Relaxed structures: P63/mmc Zr(10-10) on R-3m RbLuS2(0001)

8 cells of Zr(10-10) on 10 of RbLuS2(0001), with [0001] along [5-1-40]; the film is strained by +3.8% and −2.2% in the plane and −0.4% along its normal. The learned potential PET-MAD placed the film on the substrate, for up to three pairs of terminations. DFT then relaxed up to 6 Å on each side of the interface, with the rest of the substrate held and the rest of the film rigid, and the same atoms of each slab alone.

The interface (Lu30Rb30S60Zr80), relaxed in r2SCAN+rVV10:
200
Lattice="-1.9743 -10.2587 0 11.8458 -6.8392 0 0 0 51.2" pbc="T T F"
Rb 1.953 -10.271 6.834
Rb 9.85 -10.271 6.834
Rb -0.021 -6.851 6.834
Rb 7.876 -6.851 6.834
Rb 5.902 -3.432 6.834
S 9.862 -14.821 8.913
S 3.946 -11.398 8.904
S 7.888 -11.401 8.913
S 1.972 -7.978 8.904
S 5.913 -7.981 8.913
S 9.869 -7.978 8.904
S -0.002 -4.559 8.904
S 3.939 -4.562 8.913
S 7.895 -4.559 8.904
S 1.965 -1.142 8.913
Lu 7.904 -15.954 10.347
Lu 5.93 -12.534 10.347
Lu 3.956 -9.114 10.347
Lu 1.981 -5.695 10.347
Lu 0.007 -2.275 10.347
Lu 9.847 -12.549 10.367
Lu -0.024 -9.129 10.367
Lu 7.873 -9.129 10.367
Lu 5.899 -5.71 10.367
Lu 3.924 -2.29 10.367
S 3.952 -13.674 11.814
S 7.885 -13.683 11.814
S 1.977 -10.255 11.814
S 5.911 -10.263 11.814
S 9.875 -10.255 11.814
S 0.003 -6.835 11.814
S 3.937 -6.843 11.814
S 7.9 -6.835 11.814
S 11.834 -6.843 11.814
S 1.962 -3.424 11.814
Rb 9.871 -14.818 14.133
Rb 3.949 -11.399 14.133
Rb 7.897 -11.399 14.133
Rb 1.974 -7.979 14.133
Rb 5.923 -7.979 14.133
Rb 9.871 -7.979 14.133
Rb 0 -4.559 14.133
Rb 3.949 -4.559 14.133
Rb 7.897 -4.559 14.133
Rb 1.974 -1.14 14.133
S 5.923 -12.538 16.491
S 9.871 -12.538 16.491
S 0 -9.119 16.491
S 3.949 -9.119 16.491
S 7.897 -9.119 16.491
S 1.974 -5.699 16.491
S 5.923 -5.699 16.491
S 9.871 -5.699 16.491
S 0 -2.28 16.491
S 3.949 -2.28 16.491
Lu 7.897 -13.678 17.933
Lu 1.974 -10.259 17.933
Lu 5.923 -10.259 17.933
Lu 9.871 -10.259 17.933
Lu 0 -6.839 17.933
Lu 3.949 -6.839 17.933
Lu 7.897 -6.839 17.933
Lu 1.974 -3.42 17.933
Lu 5.923 -3.42 17.933
Lu 0 0 17.933
S 9.871 -14.818 19.375
S 3.949 -11.399 19.375
S 7.897 -11.399 19.375
S 1.974 -7.979 19.375
S 5.923 -7.979 19.375
S 9.871 -7.979 19.375
S 0 -4.559 19.375
S 3.949 -4.559 19.375
S 7.897 -4.559 19.375
S 1.974 -1.14 19.375
Rb 5.923 -12.538 21.733
Rb 9.871 -12.538 21.733
Rb 0 -9.119 21.733
Rb 3.949 -9.119 21.733
Rb 7.897 -9.119 21.733
Rb 1.974 -5.699 21.733
Rb 5.923 -5.699 21.733
Rb 9.871 -5.699 21.733
Rb 0 -2.28 21.733
Rb 3.949 -2.28 21.733
S 7.901 -13.67 24.082
S -1.962 -10.251 24.068
S 1.97 -10.263 24.077
S 5.932 -10.262 24.076
S 9.863 -10.27 24.084
S -0.008 -6.837 24.082
S 3.954 -6.826 24.075
S 7.892 -6.837 24.075
S 1.979 -3.423 24.084
S 5.91 -3.426 24.087
Lu 5.935 -14.805 25.53
Lu 9.855 -14.825 25.541
Lu 3.962 -11.396 25.531
Lu 1.991 -7.966 25.52
Lu 5.914 -7.991 25.531
Lu 9.891 -7.973 25.514
Lu 0.011 -4.553 25.542
Lu 1.963 -1.153 25.544
Lu 7.874 -11.411 25.563
Lu 3.92 -4.568 25.562
S 0.004 -9.13 26.938
S 3.961 -9.111 26.924
S 7.906 -9.121 26.942
S 5.916 -5.707 26.944
S 9.878 -5.703 26.937
S 0.001 -2.272 26.94
S 1.973 -12.53 26.961
S 5.906 -12.547 26.972
S 9.863 -12.535 26.964
S 1.96 -5.715 26.976
Rb 7.902 -6.835 29.035
Rb 2.055 -10.169 29.088
Rb 9.93 -10.202 29.135
Rb -0.1 -6.941 29.106
Rb 5.852 -3.483 29.145
Zr 8.416 -12.27 32.638
Zr 5.329 -11.615 32.64
Zr -1.022 -10.795 32.62
Zr 2.918 -6.25 32.616
Zr 9.344 -7.104 32.737
Zr 6.379 -6.524 32.735
Zr 1.994 -11.421 32.768
Zr -0.092 -5.629 32.77
Zr 9.602 -14.94 33.519
Zr 6.38 -14.488 33.501
Zr 10.552 -9.783 33.521
Zr 7.362 -9.394 33.498
Zr 4.139 -8.939 33.518
Zr 0.949 -8.522 33.504
Zr 5.162 -3.84 33.521
Zr 1.935 -3.393 33.491
Zr 10.073 -12.363 35.295
Zr 6.879 -11.942 35.324
Zr 3.683 -11.52 35.293
Zr 0.445 -11.085 35.344
Zr 11.088 -7.235 35.29
Zr 4.643 -6.388 35.291
Zr 1.466 -5.96 35.345
Zr 7.865 -6.813 35.37
Zr 7.998 -14.708 36.242
Zr 5.755 -9.177 36.239
Zr 3.553 -3.586 36.233
Zr 0.328 -3.199 36.232
Zr 8.978 -9.574 36.252
Zr 2.565 -8.732 36.251
Zr -0.657 -8.312 36.251
Zr 6.749 -4.051 36.252
Zr 8.478 -12.156 38.096
Zr 5.27 -11.728 38.096
Zr 2.062 -11.301 38.096
Zr 9.466 -7.026 38.096
Zr 6.257 -6.599 38.096
Zr 3.049 -6.172 38.096
Zr -0.159 -5.744 38.096
Zr 0.828 -0.615 38.096
Zr 9.589 -14.934 39.027
Zr 6.381 -14.507 39.027
Zr 10.576 -9.805 39.027
Zr 7.368 -9.377 39.027
Zr 4.16 -8.95 39.027
Zr 0.951 -8.523 39.027
Zr 5.147 -3.821 39.027
Zr 1.939 -3.393 39.027
Zr 10.083 -12.363 40.889
Zr 6.875 -11.935 40.889
Zr 3.667 -11.508 40.889
Zr 0.458 -11.08 40.889
Zr 11.07 -7.233 40.889
Zr 7.862 -6.806 40.889
Zr 4.654 -6.378 40.889
Zr 1.446 -5.951 40.889
Zr 7.98 -14.715 41.769
Zr 8.968 -9.586 41.769
Zr 5.759 -9.159 41.769
Zr 2.551 -8.731 41.769
Zr -0.657 -8.304 41.769
Zr 6.746 -4.029 41.769
Zr 3.538 -3.602 41.769
Zr 0.33 -3.174 41.769
Zr 8.486 -12.154 43.57
Zr 5.278 -11.727 43.57
Zr 2.069 -11.299 43.57
Zr 9.473 -7.025 43.57
Zr 6.265 -6.597 43.57
Zr 3.056 -6.17 43.57
Zr -0.152 -5.742 43.57
Zr 0.835 -0.613 43.57
Zr 9.585 -14.929 44.404
Zr 6.377 -14.501 44.404
Zr 10.572 -9.799 44.404
Zr 7.364 -9.372 44.404
Zr 4.156 -8.944 44.404
Zr 0.948 -8.517 44.404
Zr 5.143 -3.815 44.404
Zr 1.935 -3.388 44.404

The strained slab of P63/mmc Zr(10-10) alone (Zr80), relaxed in r2SCAN+rVV10:
80
Lattice="-1.9743 -10.2587 0 11.8458 -6.8392 0 0 0 25.6" pbc="T T F"
Zr 8.59 -12.08 6.884
Zr 5.144 -11.847 6.909
Zr 2.174 -11.224 6.883
Zr 9.578 -6.948 6.885
Zr 6.13 -6.72 6.908
Zr 3.16 -6.093 6.886
Zr -0.283 -5.863 6.909
Zr 0.701 -0.736 6.907
Zr 9.58 -14.948 7.772
Zr 6.381 -14.514 7.8
Zr 10.564 -9.817 7.771
Zr 7.367 -9.382 7.799
Zr 4.148 -8.963 7.772
Zr 0.953 -8.529 7.799
Zr 5.136 -3.834 7.772
Zr 1.937 -3.397 7.8
Zr 6.878 -11.942 9.511
Zr 0.462 -11.086 9.511
Zr 7.865 -6.813 9.514
Zr 1.448 -5.958 9.514
Zr 10.075 -12.377 9.584
Zr 3.659 -11.522 9.584
Zr 11.063 -7.248 9.584
Zr 4.646 -6.393 9.585
Zr 7.976 -14.733 10.512
Zr 8.963 -9.603 10.512
Zr 5.773 -9.151 10.502
Zr 2.547 -8.748 10.513
Zr -0.644 -8.295 10.502
Zr 6.759 -4.021 10.502
Zr 3.533 -3.619 10.511
Zr 0.342 -3.166 10.502
Zr 8.474 -12.151 12.343
Zr 5.266 -11.724 12.343
Zr 2.057 -11.296 12.343
Zr 9.461 -7.022 12.343
Zr 6.253 -6.594 12.343
Zr 3.044 -6.167 12.343
Zr -0.164 -5.74 12.343
Zr 0.823 -0.61 12.343
Zr 9.584 -14.93 13.273
Zr 6.376 -14.502 13.273
Zr 10.571 -9.8 13.273
Zr 7.363 -9.373 13.273
Zr 4.155 -8.945 13.273
Zr 0.947 -8.518 13.273
Zr 5.142 -3.816 13.273
Zr 1.934 -3.389 13.273
Zr 10.078 -12.358 15.135
Zr 6.87 -11.931 15.135
Zr 3.662 -11.503 15.135
Zr 0.454 -11.076 15.135
Zr 11.066 -7.229 15.135
Zr 7.857 -6.801 15.135
Zr 4.649 -6.374 15.135
Zr 1.441 -5.946 15.135
Zr 7.976 -14.711 16.016
Zr 8.963 -9.581 16.016
Zr 5.755 -9.154 16.016
Zr 2.546 -8.726 16.016
Zr -0.662 -8.299 16.016
Zr 6.742 -4.024 16.016
Zr 3.534 -3.597 16.016
Zr 0.325 -3.17 16.016
Zr 8.481 -12.149 17.817
Zr 5.273 -11.722 17.817
Zr 2.065 -11.295 17.817
Zr 9.468 -7.02 17.817
Zr 6.26 -6.593 17.817
Zr 3.052 -6.165 17.817
Zr -0.156 -5.738 17.817
Zr 0.831 -0.608 17.817
Zr 9.58 -14.924 18.65
Zr 6.372 -14.497 18.65
Zr 10.568 -9.795 18.65
Zr 7.359 -9.367 18.65
Zr 4.151 -8.94 18.65
Zr 0.943 -8.512 18.65
Zr 5.138 -3.81 18.65
Zr 1.93 -3.383 18.65
